Relaxed surfaces of Hf3GeO8 (I-42m)

Miller indices refer to the conventional cell with roughly a = 5.0 Å, c = 10.4 Å. A slab's termination, or an adsorbate's site, needn't be the most stable one. Unless it was free, the lattice is the bulk crystal's, which may come from another functional.

A (001) slab (2 Ge, 6 Hf and 16 O atoms), relaxed in r2SCAN with the first 8 atoms held:
24
Lattice="4.9839 0 0 0 4.9839 0 0 0 24.6984" pbc="T T F"
Hf 2.492 0 11.036
Hf 0 2.492 11.036
O 4.004 0.98 11.977
O 0.98 4.004 11.977
O 1.422 1.422 12.721
O 3.562 3.562 12.721
Hf 0 0 13.647
Ge 2.492 2.492 13.647
O 1.168 1.168 7.552
O 3.816 3.816 7.552
Ge 0 0 8.236
Hf 2.492 2.492 8.498
O 3.908 1.075 9.215
O 1.075 3.908 9.215
O 1.536 1.536 10.156
O 3.448 3.448 10.156
O 3.574 1.41 14.538
O 1.41 3.574 14.538
O 1.005 1.005 15.37
O 3.979 3.979 15.37
Hf 2.492 0 16.257
Hf 0 2.492 16.257
O 3.643 1.341 17.198
O 1.341 3.643 17.198

A (100) slab (5 Ge, 15 Hf and 40 O atoms), relaxed in r2SCAN:
60
Lattice="4.9839 0 0 0 10.4423 0 0 0 27.1086" pbc="T T F"
O 3.738 1.163 7.523
O 1.246 9.279 7.523
O 3.95 4.073 7.683
O 1.034 6.369 7.683
Hf 0 0 8.53
Ge 0 5.221 8.524
Hf 2.861 2.582 8.566
Hf 2.123 7.861 8.566
O 1.047 1.682 9.267
O 3.937 8.76 9.267
O 1.153 4.303 9.563
O 3.831 6.139 9.563
O 3.628 0.96 10.069
O 1.356 9.482 10.069
O 3.539 3.489 10.202
O 1.445 6.953 10.202
Ge 2.492 0 11.038
Hf 0.097 2.529 11.031
Hf 2.492 5.221 11.029
Hf 4.887 7.913 11.031
O 1.386 0.933 12.045
O 1.505 3.553 12.016
O 3.479 6.889 12.016
O 3.598 9.509 12.045
O 3.881 4.3 12.52
O 1.103 6.142 12.52
O 4.004 1.67 12.605
O 0.98 8.772 12.605
Hf 0 0 13.554
Hf 2.492 2.683 13.554
Ge 0 5.221 13.554
Hf 2.492 7.759 13.554
O 0.98 1.67 14.503
O 4.004 8.772 14.503
O 1.103 4.3 14.588
O 3.881 6.142 14.588
O 3.598 0.933 15.064
O 3.479 3.553 15.093
O 1.505 6.889 15.093
O 1.386 9.509 15.064
Ge 2.492 0 16.071
Hf 4.887 2.529 16.078
Hf 2.492 5.221 16.08
Hf 0.097 7.913 16.078
O 1.445 3.489 16.906
O 3.539 6.953 16.906
O 1.356 0.96 17.04
O 3.628 9.482 17.04
O 3.831 4.303 17.545
O 1.153 6.139 17.545
O 3.937 1.682 17.842
O 1.047 8.76 17.842
Hf 2.123 2.582 18.542
Hf 2.861 7.861 18.542
Hf 0 0 18.579
Ge 0 5.221 18.585
O 1.034 4.073 19.426
O 3.95 6.369 19.426
O 1.246 1.163 19.585
O 3.738 9.279 19.585

A (112) slab (8 Ge, 24 Hf and 64 O atoms), relaxed in r2SCAN with the first 40 atoms held:
96
Lattice="7.0484 0 0 0 12.5985 0 0 0 25.8457" pbc="T T F"
O 0 1.784 11.141
O 0 8.083 11.141
Hf 1.762 0.794 11.355
Hf 5.286 0.794 11.355
Hf 0 3.943 11.355
Ge 3.524 3.943 11.355
Hf 1.762 7.093 11.355
Hf 5.286 7.093 11.355
Hf 0 10.243 11.355
Ge 3.524 10.243 11.355
O 2.01 3.176 11.873
O 5.038 3.176 11.873
O 2.01 9.475 11.873
O 5.038 9.475 11.873
O 3.524 5.558 12.092
O 3.524 11.857 12.092
O 0 5.836 12.504
O 0 12.135 12.504
O 2.138 1 13.342
O 4.91 1 13.342
O 2.138 7.299 13.342
O 4.91 7.299 13.342
O 0 3.335 13.438
O 0 9.634 13.438
O 3.524 3.755 14.062
O 3.524 10.055 14.062
Hf 1.762 2.765 14.276
Hf 5.286 2.765 14.276
Ge 0 5.915 14.276
Hf 3.524 5.915 14.276
Hf 1.762 9.065 14.276
Hf 5.286 9.065 14.276
Ge 0 12.214 14.276
Hf 3.524 12.214 14.276
O 1.514 5.147 14.794
O 5.535 5.147 14.794
O 1.514 11.447 14.794
O 5.535 11.447 14.794
O 0 1.23 15.013
O 0 7.529 15.013
O 2.481 3.401 7.422
O 4.568 9.701 7.422
O 0.25 5.536 7.51
O 6.798 11.835 7.51
O 5.406 3.088 7.555
O 1.642 9.387 7.555
O 3.702 6.141 7.921
O 3.347 12.44 7.921
Hf 5.572 5.146 8.32
Hf 1.477 11.445 8.32
Hf 3.46 1.996 8.408
Ge 6.744 2.123 8.437
Hf 1.96 5.038 8.426
Hf 3.589 8.295 8.408
Ge 0.304 8.422 8.437
Hf 5.089 11.337 8.426
O 1.254 1.241 8.514
O 5.794 7.54 8.514
O 5.428 1.127 9.063
O 1.621 7.426 9.063
O 0.138 3.611 9.28
O 6.91 9.91 9.28
O 3.581 3.868 9.588
O 3.467 10.167 9.588
O 5.718 5.403 10.321
O 1.331 11.702 10.321
O 3.424 1.357 10.443
O 3.624 7.656 10.443
O 1.468 5.31 10.458
O 5.58 11.61 10.458
O 3.421 1.535 15.458
O 3.627 7.834 15.458
O 5.606 2.947 16.192
O 1.443 9.246 16.192
O 1.279 3.045 16.263
O 3.639 5.318 16.323
O 5.77 9.345 16.263
O 3.409 11.617 16.323
Hf 1.924 4.763 17.068
Hf 5.124 11.062 17.068
Hf 6.953 1.637 17.23
O 0.085 5.668 17.206
Hf 0.095 7.936 17.23
O 6.963 11.968 17.206
Ge 3.407 1.635 17.272
Hf 5.426 4.57 17.289
Ge 3.642 7.934 17.272
Hf 1.623 10.869 17.289
O 4.924 0.752 17.678
O 2.124 7.051 17.678
O 1.892 0.851 17.783
O 5.157 7.15 17.783
O 3.422 3.351 17.893
O 3.626 9.65 17.893
O 6.554 3.24 18.389
O 0.494 9.539 18.389

A (111) slab (7 Ge, 21 Hf and 56 O atoms), relaxed in r2SCAN with the first 31 atoms held:
84
Lattice="7.0484 0 0 -3.5242 11.021 0 0 0 26.8055" pbc="T T F"
Hf 1.762 3.037 11.496
Hf 5.286 3.037 11.496
O 0 2.025 11.552
O 3.524 4.713 11.8
O -2.138 9.439 11.797
O 2.138 9.439 11.797
Hf 0 0 12.331
Ge 3.524 0 12.331
O 0 4.554 12.27
O 0 7.213 12.509
O 2.01 0.877 12.627
O 5.038 0.877 12.627
O 3.524 6.972 13.221
Hf -1.762 7.984 13.166
Hf 1.762 7.984 13.166
O 2.138 3.365 13.467
O 4.91 3.365 13.467
O 0 9.66 13.469
O 3.524 9.501 13.94
Ge 0 4.947 14.001
Hf 3.524 4.947 14.001
O 0 1.139 14.178
O -1.514 5.824 14.297
O 1.514 5.824 14.297
Hf 1.762 1.91 14.835
Hf 5.286 1.91 14.835
O 3.524 0.898 14.891
O 0 3.586 15.139
O -1.386 8.312 15.136
O 1.386 8.312 15.136
O 3.524 3.427 15.61
O 0.272 1.584 7.454
O -0.405 4.276 7.531
O 3.227 2.782 7.798
Hf 1.244 3.257 8.214
Hf 4.926 3.946 8.366
O 1.594 10.688 8.434
O -1.271 10.475 8.467
Ge 6.538 0.762 8.753
O 3.646 5.415 8.888
Hf 3.349 0.978 9.092
O 3.531 8.369 9.158
O 5.385 2.08 9.279
O 1.538 1.872 9.61
O 0.031 7.962 9.618
Hf -1.771 9.103 9.792
Hf 1.829 9.079 9.825
O 1.25 4.417 9.959
O -1.346 4.502 10.138
O 3.484 10.781 10.143
Ge 3.555 6.02 10.541
O 0.031 10.531 10.64
Hf 0.013 6.073 10.719
O 3.547 2.244 10.886
O -1.991 6.919 10.932
O 2.028 6.893 10.893
Hf 0.073 9.869 15.574
Ge 3.534 10.027 15.596
O 2.002 10.821 15.793
O 3.494 6.185 15.929
O -1.975 10.842 16.055
O -0.028 5.924 16.747
Hf -1.811 6.904 16.693
Hf 1.755 6.903 16.733
O 3.523 8.699 16.749
O 5.672 2.218 16.774
O 1.334 2.287 16.795
Hf -0.058 3.867 17.305
O 0.046 8.524 17.288
Ge 3.474 3.856 17.365
O 3.676 0.021 17.551
O 1.95 4.728 17.611
O 5.015 4.712 17.571
Hf 1.866 0.847 18.015
O 0.029 0.026 18.268
Hf 5.448 1.255 18.452
O 3.471 2.386 18.463
O -2.156 7.503 18.55
O 2.112 7.572 18.583
Hf 3.545 8.908 18.741
Ge 0.143 9.561 18.704
O -0.333 2.659 18.993
O -1.438 10.05 19.323
O 1.586 10.121 19.51
